Relaxed structures from a DFT study of these cases:
- Re (P63/mmc)
- pseudomorphic Re on W(100)

They can include metastable forms and reference structures, such as a clean host or a free molecule. Learned potentials proposed many of the starting structures, and made any amorphous part.

Whole layers (ReW10, net moment 0.9 μB), relaxed in r2SCAN+rVV10 with the first 2 atoms held:
11
Lattice="3.1616 0 0 0 3.1616 0 0 0 36.2" pbc="T T F"
W 0 0 2
W 1.581 1.581 3.581
W 0 0 5.152
W 1.581 1.581 6.737
W 0 0 8.307
W 1.581 1.581 9.9
W 0 0 11.461
W 1.581 1.581 13.07
W 0 0 14.602
W 1.581 1.581 16.262
Re 0 0 17.566

Whole layers (ReW10), relaxed in PBEsol with the first 2 atoms held:
11
Lattice="3.1545 0 0 0 3.1545 0 0 0 36.1185" pbc="T T F"
W 0 0 1.996
W 1.577 1.577 3.573
W 0 0 5.137
W 1.577 1.577 6.719
W 0 0 8.287
W 1.577 1.577 9.876
W 0 0 11.433
W 1.577 1.577 13.04
W 0 0 14.571
W 1.577 1.577 16.224
Re 0 0 17.527

Whole layers (ReW10), relaxed in rev-vdW-DF2 with the first 2 atoms held:
11
Lattice="3.172 0 0 0 3.172 0 0 0 36.3191" pbc="T T F"
W 0 0 2.007
W 1.586 1.586 3.593
W 0 0 5.167
W 1.586 1.586 6.758
W 0 0 8.333
W 1.586 1.586 9.932
W 0 0 11.496
W 1.586 1.586 13.114
W 0 0 14.65
W 1.586 1.586 16.316
Re 0 0 17.628

Whole layers (ReW10), relaxed in RPBE with the first 2 atoms held:
11
Lattice="3.1975 0 0 0 3.1975 0 0 0 36.6112" pbc="T T F"
W 0 0 2.023
W 1.599 1.599 3.621
W 0 0 5.211
W 1.599 1.599 6.813
W 0 0 8.401
W 1.599 1.599 10.012
W 0 0 11.589
W 1.599 1.599 13.219
W 0 0 14.766
W 1.599 1.599 16.448
Re 0 0 17.762

Whole layers (Re2W10, net moment 0.8 μB), relaxed in r2SCAN+rVV10 with the first 2 atoms held:
12
Lattice="3.1616 0 0 0 3.1616 0 0 0 36.2" pbc="T T F"
W 0 0 2
W 1.581 1.581 3.581
W 0 0 5.153
W 1.581 1.581 6.735
W 0 0 8.311
W 1.581 1.581 9.89
W 0 0 11.477
W 1.581 1.581 13.044
W 0 0 14.655
W 1.581 1.581 16.185
Re 0 0 17.841
Re 1.581 1.581 19.063

Whole layers (Re2W10), relaxed in PBEsol with the first 2 atoms held:
12
Lattice="3.1545 0 0 0 3.1545 0 0 0 36.1185" pbc="T T F"
W 0 0 1.996
W 1.577 1.577 3.573
W 0 0 5.137
W 1.577 1.577 6.717
W 0 0 8.289
W 1.577 1.577 9.866
W 0 0 11.448
W 1.577 1.577 13.014
W 0 0 14.621
W 1.577 1.577 16.147
Re 0 0 17.799
Re 1.577 1.577 19.023

Whole layers (Re2W10), relaxed in rev-vdW-DF2 with the first 2 atoms held:
12
Lattice="3.172 0 0 0 3.172 0 0 0 36.3191" pbc="T T F"
W 0 0 2.007
W 1.586 1.586 3.593
W 0 0 5.168
W 1.586 1.586 6.755
W 0 0 8.337
W 1.586 1.586 9.92
W 0 0 11.513
W 1.586 1.586 13.086
W 0 0 14.703
W 1.586 1.586 16.234
Re 0 0 17.901
Re 1.586 1.586 19.132

Whole layers (Re2W10), relaxed in RPBE with the first 2 atoms held:
12
Lattice="3.1975 0 0 0 3.1975 0 0 0 36.6112" pbc="T T F"
W 0 0 2.023
W 1.599 1.599 3.621
W 0 0 5.212
W 1.599 1.599 6.812
W 0 0 8.405
W 1.599 1.599 10.003
W 0 0 11.607
W 1.599 1.599 13.193
W 0 0 14.822
W 1.599 1.599 16.367
Re 0 0 18.046
Re 1.599 1.599 19.274

Whole layers (Re3W10, net moment 0.7 μB), relaxed in r2SCAN+rVV10 with the first 2 atoms held:
13
Lattice="3.1616 0 0 0 3.1616 0 0 0 36.2" pbc="T T F"
W 0 0 2
W 1.581 1.581 3.581
W 0 0 5.15
W 1.581 1.581 6.738
W 0 0 8.303
W 1.581 1.581 9.899
W 0 0 11.457
W 1.581 1.581 13.06
W 0 0 14.612
W 1.581 1.581 16.227
Re 0 0 17.72
Re 1.581 1.581 19.396
Re 0 0 20.563

Whole layers (Re3W10), relaxed in PBEsol with the first 2 atoms held:
13
Lattice="3.1545 0 0 0 3.1545 0 0 0 36.1185" pbc="T T F"
W 0 0 1.995
W 1.577 1.577 3.573
W 0 0 5.136
W 1.577 1.577 6.721
W 0 0 8.283
W 1.577 1.577 9.875
W 0 0 11.43
W 1.577 1.577 13.031
W 0 0 14.578
W 1.577 1.577 16.188
Re 0 0 17.679
Re 1.577 1.577 19.35
Re 0 0 20.526

Whole layers (Re3W10), relaxed in rev-vdW-DF2 with the first 2 atoms held:
13
Lattice="3.172 0 0 0 3.172 0 0 0 36.3191" pbc="T T F"
W 0 0 2.007
W 1.586 1.586 3.593
W 0 0 5.166
W 1.586 1.586 6.759
W 0 0 8.329
W 1.586 1.586 9.93
W 0 0 11.493
W 1.586 1.586 13.104
W 0 0 14.658
W 1.586 1.586 16.279
Re 0 0 17.773
Re 1.586 1.586 19.465
Re 0 0 20.648

Whole layers (Re3W10), relaxed in RPBE with the first 2 atoms held:
13
Lattice="3.1975 0 0 0 3.1975 0 0 0 36.6112" pbc="T T F"
W 0 0 2.023
W 1.599 1.599 3.621
W 0 0 5.209
W 1.599 1.599 6.814
W 0 0 8.397
W 1.599 1.599 10.011
W 0 0 11.586
W 1.599 1.599 13.209
W 0 0 14.776
W 1.599 1.599 16.411
Re 0 0 17.915
Re 1.599 1.599 19.616
Re 0 0 20.793

Whole layers (ReW10, net moment 0.9 μB), relaxed in r2SCAN+rVV10 with the first 2 atoms held:
11
Lattice="3.1616 0 0 0 3.1616 0 0 0 36.2" pbc="T T F"
W 0 0 2
W 1.581 1.581 3.581
W 0 0 5.153
W 1.581 1.581 6.736
W 0 0 8.308
W 1.581 1.581 9.898
W 0 0 11.462
W 1.581 1.581 13.069
W 0 0 14.596
Re 1.581 1.581 16.237
W 0 0 17.562

Whole layers (ReW10), relaxed in PBEsol with the first 2 atoms held:
11
Lattice="3.1545 0 0 0 3.1545 0 0 0 36.1185" pbc="T T F"
W 0 0 1.996
W 1.577 1.577 3.573
W 0 0 5.137
W 1.577 1.577 6.718
W 0 0 8.287
W 1.577 1.577 9.873
W 0 0 11.434
W 1.577 1.577 13.038
W 0 0 14.564
Re 1.577 1.577 16.2
W 0 0 17.526

Whole layers (ReW10), relaxed in rev-vdW-DF2 with the first 2 atoms held:
11
Lattice="3.172 0 0 0 3.172 0 0 0 36.3191" pbc="T T F"
W 0 0 2.007
W 1.586 1.586 3.593
W 0 0 5.168
W 1.586 1.586 6.757
W 0 0 8.334
W 1.586 1.586 9.93
W 0 0 11.497
W 1.586 1.586 13.112
W 0 0 14.643
Re 1.586 1.586 16.294
W 0 0 17.628

Whole layers (ReW10), relaxed in RPBE with the first 2 atoms held:
11
Lattice="3.1975 0 0 0 3.1975 0 0 0 36.6112" pbc="T T F"
W 0 0 2.023
W 1.599 1.599 3.621
W 0 0 5.212
W 1.599 1.599 6.812
W 0 0 8.402
W 1.599 1.599 10.011
W 0 0 11.591
W 1.599 1.599 13.219
W 0 0 14.761
Re 1.599 1.599 16.425
W 0 0 17.759
